Relaxed structures: Fm-3m TbAs(100) on I4/mcm Ta2B(001)

2 cells of TbAs(100) on 1 of Ta2B(001), with [010] along [010]; the film is strained by −1.0% and −1.0% in the plane and +0.5% along its normal. The learned potential PET-MAD placed the film on the substrate, for up to three pairs of terminations. DFT then relaxed up to 6 Å on each side of the interface, with the rest of the substrate held and the rest of the film rigid, and the same atoms of each slab alone.

The interface (8 As, 10 B, 20 Ta and 8 Tb atoms), relaxed in r2SCAN+rVV10:
46
Lattice="5.7682 0 0 0 5.7682 0 0 0 35.84" pbc="T T F"
B 0.002 0.001 7.106
B 2.888 2.881 7.102
Ta 1.908 0.979 7.74
Ta 4.792 1.908 7.739
Ta 0.984 3.866 7.736
Ta 3.866 4.789 7.736
B 2.887 2.885 8.933
B 0.002 5.767 8.934
Ta 3.855 0.969 10.179
Ta 0.97 1.915 10.179
Ta 4.799 3.854 10.179
Ta 1.915 4.799 10.178
B 2.885 2.883 11.429
B 0.002 5.767 11.43
Ta 1.933 0.953 12.598
Ta 4.816 1.932 12.598
Ta 0.954 3.836 12.599
Ta 3.837 4.815 12.599
B 0.001 0 13.844
B 2.885 2.884 13.853
Ta 3.849 0.962 15.017
Ta 0.963 1.92 15.017
Ta 4.807 3.848 15.017
Ta 1.921 4.806 15.017
B 0.001 0 16.163
B 2.885 2.884 16.156
Ta 1.836 1.049 17.423
Ta 4.72 1.835 17.423
Ta 1.049 3.932 17.423
Ta 3.933 4.719 17.423
As 0 0 19.388
As 2.884 2.884 19.387
Tb 2.884 0 20.088
Tb 0 2.884 20.088
As 2.883 0 22.886
Tb 5.767 0.001 22.905
Tb 2.883 2.884 22.905
As 5.768 2.885 22.886
Tb 2.884 0 25.79
As 5.767 0.001 25.76
Tb 0 2.884 25.79
As 2.883 2.885 25.76
Tb 5.765 0.002 28.588
Tb 2.881 2.886 28.588
As 2.883 0.002 28.735
As 5.767 2.886 28.735

The strained slab of Fm-3m TbAs(100) alone (8 As and 8 Tb atoms), relaxed in r2SCAN+rVV10:
16
Lattice="5.7682 0 0 0 5.7682 0 0 0 22.4" pbc="T T F"
As 5.765 0.002 6.788
As 2.881 2.886 6.788
Tb 2.879 0.001 6.938
Tb 5.763 2.885 6.938
Tb 2.881 2.883 9.729
Tb 5.766 5.767 9.729
As 2.881 0.001 9.77
As 5.765 2.885 9.77
As 2.882 2.881 12.637
As 5.766 5.765 12.637
Tb 5.767 2.88 12.668
Tb 2.882 5.764 12.668
Tb 2.88 2.882 15.466
Tb 5.764 5.766 15.466
As 5.766 2.882 15.612
As 2.882 5.766 15.612

The interface (8 As, 10 B, 20 Ta and 8 Tb atoms), relaxed in r2SCAN+rVV10:
46
Lattice="5.7682 0 0 0 5.7682 0 0 0 35.84" pbc="T T F"
B 2.886 2.882 7.028
Ta 1.904 0.962 7.664
Ta 4.807 1.903 7.662
Ta 0.965 3.869 7.664
Ta 3.872 4.804 7.66
B 2.889 2.885 8.81
B 0.002 5.767 8.918
Ta 3.853 0.982 10.078
Ta 0.986 1.918 10.079
Ta 4.785 3.852 10.079
Ta 1.918 4.785 10.079
B 0.002 5.767 11.266
B 2.885 2.883 11.375
Ta 1.922 0.962 12.52
Ta 4.806 1.922 12.52
Ta 0.962 3.846 12.52
Ta 3.846 4.806 12.52
B 2.885 2.883 13.649
B 0.002 5.767 13.85
Ta 3.829 0.97 14.935
Ta 0.975 1.94 14.938
Ta 4.801 3.823 14.933
Ta 1.946 4.795 14.935
B 0.002 5.763 16.075
B 2.891 2.88 16.163
Ta 1.908 0.949 17.409
Ta 4.823 1.901 17.404
Ta 0.956 3.856 17.397
Ta 3.862 4.814 17.391
B 2.894 2.879 17.886
As 0.037 2.834 19.837
As 2.919 5.747 19.835
Tb 2.917 2.863 20.254
Tb 0.032 5.722 20.255
Tb 0.042 2.839 23.017
As 0.041 5.723 23.03
Tb 2.925 5.725 23.017
As 2.926 2.84 23.062
As 0.043 2.837 25.901
Tb 2.928 2.836 25.932
Tb 0.044 5.72 25.932
As 2.927 5.721 25.901
Tb 0.041 2.838 28.73
Tb 2.925 5.722 28.73
As 2.927 2.838 28.876
As 0.043 5.722 28.876

The interface (8 As, 10 B, 20 Ta and 8 Tb atoms), relaxed in r2SCAN+rVV10:
46
Lattice="5.7682 0 0 0 5.7682 0 0 0 34.56" pbc="T T F"
Ta 3.847 0.958 6.683
Ta 0.962 1.921 6.682
Ta 4.809 3.846 6.686
Ta 1.923 4.812 6.683
B 2.885 2.882 7.82
B 0.003 5.767 7.823
Ta 1.903 0.982 9.057
Ta 4.787 1.903 9.058
Ta 0.983 3.865 9.057
Ta 3.867 4.787 9.058
B 2.885 2.883 10.293
B 0.001 5.767 10.291
Ta 3.846 0.962 11.496
Ta 0.962 1.922 11.496
Ta 4.806 3.846 11.496
Ta 1.922 4.806 11.496
B 0 0 12.676
B 2.884 2.884 12.675
Ta 1.926 0.959 13.915
Ta 4.81 1.925 13.914
Ta 0.96 3.843 13.915
Ta 3.844 4.809 13.915
B 0.001 0 15.119
B 2.885 2.884 15.12
Ta 3.84 0.955 16.41
Ta 0.955 1.93 16.41
Ta 4.815 3.839 16.41
Ta 1.931 4.814 16.41
B 0.001 0 16.877
B 2.885 2.884 16.877
As 2.886 0 18.872
As 0.002 2.885 18.872
Tb 0.002 0.001 19.251
Tb 2.886 2.884 19.251
Tb 2.887 0.001 22.023
Tb 0.003 2.884 22.023
As 0.003 0 22.074
As 2.887 2.885 22.074
As 2.887 0.001 24.923
As 0.003 2.886 24.923
Tb 0.003 0 24.953
Tb 2.887 2.884 24.953
Tb 2.884 0.002 27.751
Tb 0 2.886 27.751
As 0.003 0.002 27.898
As 2.887 2.886 27.898
